Relaxed surfaces of Zr3N5Nb3C (P4mm)

Miller indices refer to the conventional cell with roughly a = 3.2 Å, c = 13.5 Å. A slab's termination, or an adsorbate's site, needn't be the most stable one. Unless it was free, the lattice is the bulk crystal's, which may come from another functional.

A (110) slab (5 C, 25 N, 15 Nb and 15 Zr atoms), relaxed in r2SCAN with the first 12 atoms held:
60
Lattice="4.5082 0 0 0 13.5906 0 0 0 24.0163" pbc="T T F"
N 2.254 0.041 12.008
N 0 2.321 12.008
Zr 2.254 2.276 12.008
N 2.254 4.585 12.008
Zr 0 4.693 12.008
C 0 6.909 12.008
Nb 2.254 6.94 12.008
Nb 0 9.05 12.008
N 2.254 9.161 12.008
N 0 11.284 12.008
Nb 2.254 11.399 12.008
Zr 0 13.526 12.008
N 0 2.289 7.403
N 2.254 4.582 7.444
C 0 6.969 7.371
N 0 11.276 7.372
N 2.254 13.574 7.417
Zr 2.254 2.283 7.529
Zr 0 4.724 7.524
N 2.254 9.156 7.489
Zr 0 13.472 7.57
Nb 2.254 7.004 7.682
Nb 0 9.116 7.784
Nb 2.254 11.288 7.787
N 0 0.064 9.734
Zr 0 2.312 9.71
N 2.254 2.316 9.696
N 0 4.6 9.7
Zr 2.254 4.65 9.746
Nb 0 11.41 9.715
Nb 0 6.859 9.757
C 2.254 6.893 9.781
N 0 9.144 9.848
Nb 2.254 9.064 9.762
Zr 2.254 13.579 9.763
N 2.254 11.3 9.862
C 2.254 6.893 14.235
N 0 9.144 14.168
N 2.254 11.3 14.154
N 0 0.064 14.282
Zr 0 2.312 14.306
N 2.254 2.316 14.321
N 0 4.6 14.316
Zr 2.254 4.65 14.27
Nb 0 6.859 14.259
Nb 2.254 9.064 14.254
Nb 0 11.41 14.302
Zr 2.254 13.579 14.253
Nb 0 9.116 16.232
Nb 2.254 11.288 16.229
Nb 2.254 7.004 16.334
Zr 0 13.472 16.446
Zr 2.254 2.283 16.487
Zr 0 4.724 16.492
N 2.254 9.156 16.527
N 0 2.289 16.614
N 2.254 4.582 16.573
C 0 6.969 16.645
N 0 11.276 16.644
N 2.254 13.574 16.599

A (001) slab (1 C, 5 N, 3 Nb and 3 Zr atoms), relaxed in r2SCAN with the first 4 atoms held:
12
Lattice="3.1878 0 0 0 3.1878 0 0 0 26.4671" pbc="T T F"
N 0 0 12.128
Zr 1.594 1.594 12.082
N 1.594 1.594 14.392
Zr 0 0 14.5
N 0 0 7.445
Nb 1.594 1.594 7.741
Zr 0 0 9.762
N 1.594 1.594 9.858
C 0 0 16.737
Nb 1.594 1.594 16.693
Nb 0 0 18.761
N 1.594 1.594 18.992

A (001) slab (1 C, 5 N, 3 Nb and 3 Zr atoms), relaxed in r2SCAN with the first 4 atoms held:
12
Lattice="3.1878 0 0 0 3.1878 0 0 0 26.327" pbc="T T F"
Nb 0 0 11.965
N 1.594 1.594 12.075
N 0 0 14.199
Nb 1.594 1.594 14.314
N 1.594 1.594 7.488
Zr 0 0 7.644
C 0 0 9.775
Nb 1.594 1.594 9.9
Zr 0 0 16.414
N 1.594 1.594 16.575
Zr 1.594 1.594 18.684
N 0 0 18.862

A (111) slab (5 C, 25 N, 15 Nb and 15 Zr atoms), relaxed in r2SCAN with the first 24 atoms held:
60
Lattice="4.5082 0 0 2.2541 13.7763 0 0 0 25.7481" pbc="T T F"
N 4.508 10.394 10.82
Nb 2.254 10.508 10.839
Zr 4.508 12.606 11.187
N 2.254 12.71 11.204
Zr 4.508 1.138 11.57
N 2.254 1.184 11.577
N 4.508 3.417 11.947
Zr 2.254 3.524 11.965
C 2.254 5.71 12.328
Nb 4.508 5.74 12.333
Nb 2.254 7.822 12.678
N 4.508 7.931 12.696
N 2.254 10.026 13.043
Nb 4.508 10.139 13.062
Zr 2.254 12.237 13.41
N 4.508 12.341 13.428
Zr 2.254 0.77 13.793
N 4.508 0.815 13.801
N 2.254 3.048 14.171
Zr 4.508 3.155 14.189
C 4.508 5.341 14.551
Nb 2.254 5.372 14.556
Nb 4.508 7.453 14.902
N 2.254 7.562 14.92
Zr 2.254 4.529 7.518
N 4.508 4.476 7.487
C 2.254 6.599 7.822
Nb 4.509 6.593 8.126
N 4.508 8.739 8.236
N 2.255 10.818 8.46
Nb 2.255 8.661 8.562
Nb 4.509 10.764 8.839
N 4.508 13.013 8.857
Zr 2.254 12.943 9.035
N 4.509 1.478 9.302
Zr 2.254 1.411 9.402
N 2.254 3.789 9.595
Zr 4.508 3.766 9.576
Nb 2.255 6.049 10.121
C 4.509 6.009 10.141
Nb 4.509 8.198 10.471
N 2.254 8.268 10.589
N 4.507 9.679 15.143
Nb 2.253 9.739 15.307
Zr 4.508 11.903 15.62
N 2.254 12.024 15.645
N 2.254 0.427 16.15
Zr 4.508 0.557 16.223
N 4.507 2.747 16.427
Zr 2.254 2.885 16.37
Nb 4.508 5.077 16.628
C 2.254 5.022 16.95
Nb 2.254 7.179 16.908
N 4.508 7.178 17.164
Nb 4.508 9.323 17.194
N 2.254 9.2 17.628
Zr 2.254 11.389 17.726
N 4.508 11.447 17.939
Zr 4.508 13.508 18.218
N 2.254 13.566 18.319

A (112) slab (5 C, 25 N, 15 Nb and 15 Zr atoms), relaxed in r2SCAN with the first 24 atoms held:
60
Lattice="4.5082 0 0 0 14.3188 0 0 0 27.124" pbc="T T F"
N 0 9.291 11.749
N 0 2.223 11.779
Zr 2.254 2.326 11.813
Nb 2.254 9.4 11.785
C 2.254 4.429 12.511
Nb 0 4.458 12.52
Zr 0 11.419 12.454
N 2.254 11.519 12.488
Nb 2.254 6.461 13.185
N 0 6.566 13.219
Zr 2.254 13.64 13.191
N 0 13.683 13.206
N 2.254 1.513 13.918
N 2.254 8.581 13.888
Nb 0 8.69 13.924
Zr 0 1.616 13.952
Zr 2.254 10.709 14.594
N 0 10.809 14.627
C 0 3.719 14.65
Nb 2.254 3.749 14.66
Nb 0 5.751 15.324
Zr 0 12.93 15.331
N 2.254 12.974 15.345
N 2.254 5.856 15.359
N 0 3.909 7.609
Zr 2.254 3.979 7.665
C 2.254 6.02 8.195
Nb 0 5.976 8.502
N 0 8.086 8.923
Nb 2.254 7.959 9.24
N 2.254 10.093 9.466
Zr 0 3.085 9.648
N 2.254 3.089 9.598
Nb 0 9.982 9.852
N 0 12.215 10.229
C 0 5.092 10.414
Nb 2.254 5.212 10.43
Zr 2.254 12.084 10.381
N 2.254 0.004 11.032
Nb 0 7.193 11.052
Zr 0 14.249 11.067
N 2.254 7.283 11.204
N 0 7.869 15.904
N 0 0.85 16.05
Zr 2.254 0.97 16.08
Nb 2.254 7.939 16.103
Nb 0 3.122 16.657
Zr 0 9.959 16.71
N 2.254 10.107 16.747
C 2.254 3.003 16.958
Nb 2.254 5.144 17.264
N 0 5.098 17.524
Zr 2.254 12.11 17.521
N 0 12.122 17.555
Nb 0 7.2 17.889
N 2.254 7.024 18.303
Zr 2.254 9.163 18.736
N 0 9.207 18.959
Zr 0 11.232 19.471
N 2.254 11.314 19.587

A (113) slab (6 C, 30 N, 18 Nb and 18 Zr atoms), relaxed in r2SCAN with the first 36 atoms held:
72
Lattice="4.5082 0 0 2.2541 15.18 0 0 0 30.1362" pbc="T T F"
N 4.508 8.094 12.502
N 2.254 13.242 12.546
Zr 4.508 13.201 12.525
C 2.254 3.173 12.571
Nb 4.508 3.201 12.585
Nb 2.254 8.197 12.553
Nb 2.254 5.09 13.525
Zr 4.508 10.102 13.501
N 2.254 10.196 13.548
N 2.254 0.088 13.554
Zr 4.508 0.186 13.603
N 4.508 5.189 13.574
N 2.254 7.09 14.52
Zr 2.254 12.197 14.543
Nb 2.254 2.197 14.603
C 4.508 2.169 14.589
Nb 4.508 7.193 14.571
N 4.508 12.238 14.564
Nb 4.508 4.086 15.543
Zr 2.254 9.098 15.519
N 2.254 4.185 15.592
N 4.508 9.192 15.566
N 2.254 14.264 15.572
Zr 4.508 14.361 15.621
N 4.508 6.086 16.538
C 2.254 1.165 16.608
Nb 4.508 1.193 16.622
Nb 2.254 6.189 16.59
N 2.254 11.234 16.582
Zr 4.508 11.193 16.562
Zr 4.508 8.093 17.537
Nb 2.254 3.082 17.561
N 4.508 3.181 17.611
N 2.254 8.187 17.584
N 4.508 13.26 17.59
Zr 2.254 13.357 17.639
N 4.508 3.35 7.646
Zr 2.254 3.416 7.718
C 2.254 5.362 8.53
Nb 4.508 5.3 8.808
N 2.254 2.21 9.479
N 4.508 7.343 9.496
Zr 4.508 2.265 9.576
Nb 2.254 7.171 9.798
N 2.254 9.234 10.389
C 4.508 4.153 10.577
Nb 2.254 4.255 10.649
Nb 4.508 9.069 10.696
N 4.508 11.243 11.433
N 4.508 1.188 11.545
Nb 4.508 6.156 11.467
Zr 2.254 11.081 11.549
Zr 2.254 1.253 11.56
N 2.254 6.194 11.642
Nb 2.254 0.286 18.512
N 2.254 5.081 18.488
Zr 2.254 10.089 18.629
N 4.508 10.13 18.62
Nb 4.508 5.099 18.706
C 4.508 0.103 18.763
Nb 4.508 2.191 19.416
Zr 2.254 7.042 19.521
N 4.508 7.151 19.596
N 2.254 2.084 19.655
Nb 2.254 4.086 20.34
Zr 4.508 9.016 20.595
N 4.508 3.886 20.712
N 2.254 9.139 20.693
Zr 4.508 5.936 21.444
N 2.254 5.963 21.649
Zr 2.254 7.906 22.427
N 4.508 7.966 22.569

A (112) slab (5 C, 25 N, 15 Nb and 15 Zr atoms), relaxed in r2SCAN with the first 24 atoms held:
60
Lattice="4.5082 0 0 0 14.3188 0 0 0 27.1681" pbc="T T F"
N 0 2.223 11.809
Zr 2.254 2.326 11.843
N 0 9.291 11.779
Nb 2.254 9.4 11.815
C 2.254 4.429 12.541
Zr 0 11.419 12.485
N 2.254 11.519 12.518
Nb 0 4.458 12.551
Nb 2.254 6.461 13.215
N 0 6.566 13.25
Zr 2.254 13.64 13.222
N 0 13.683 13.236
N 2.254 1.513 13.949
N 2.254 8.581 13.918
Zr 0 1.616 13.983
Nb 0 8.69 13.954
Zr 2.254 10.709 14.624
C 0 3.719 14.68
Nb 2.254 3.749 14.69
N 0 10.809 14.657
Nb 0 5.751 15.354
N 2.254 5.856 15.389
Zr 0 12.93 15.361
N 2.254 12.974 15.375
N 0 10.808 7.694
Nb 2.254 10.963 7.938
N 2.254 13.062 8.113
Zr 0 12.97 8.308
N 0 0.902 8.854
Zr 2.254 0.809 8.98
N 2.254 2.977 9.648
Nb 0 10.257 9.723
Zr 0 3.038 9.764
N 2.254 9.977 9.763
C 0 5.228 10.252
Zr 2.254 12.224 10.357
N 0 12.252 10.397
Nb 2.254 5.126 10.559
Zr 0 0.069 11.064
N 2.254 0.139 11.069
N 2.254 7.241 11.163
Nb 0 7.094 11.25
Nb 2.254 8.081 15.926
N 0 0.752 16.116
Zr 2.254 0.859 16.112
N 0 7.905 16.052
Zr 0 10.028 16.704
Nb 0 2.953 16.802
C 2.254 2.997 16.772
N 2.254 10.017 16.914
Nb 2.254 4.946 17.42
N 0 5.143 17.4
Zr 2.254 12.216 17.432
N 0 12.204 17.563
Zr 0 0.129 18.221
N 2.254 14.306 18.282
Nb 2.254 2.246 18.75
C 0 2.191 19.058
Nb 0 4.226 19.254
N 2.254 4.348 19.454
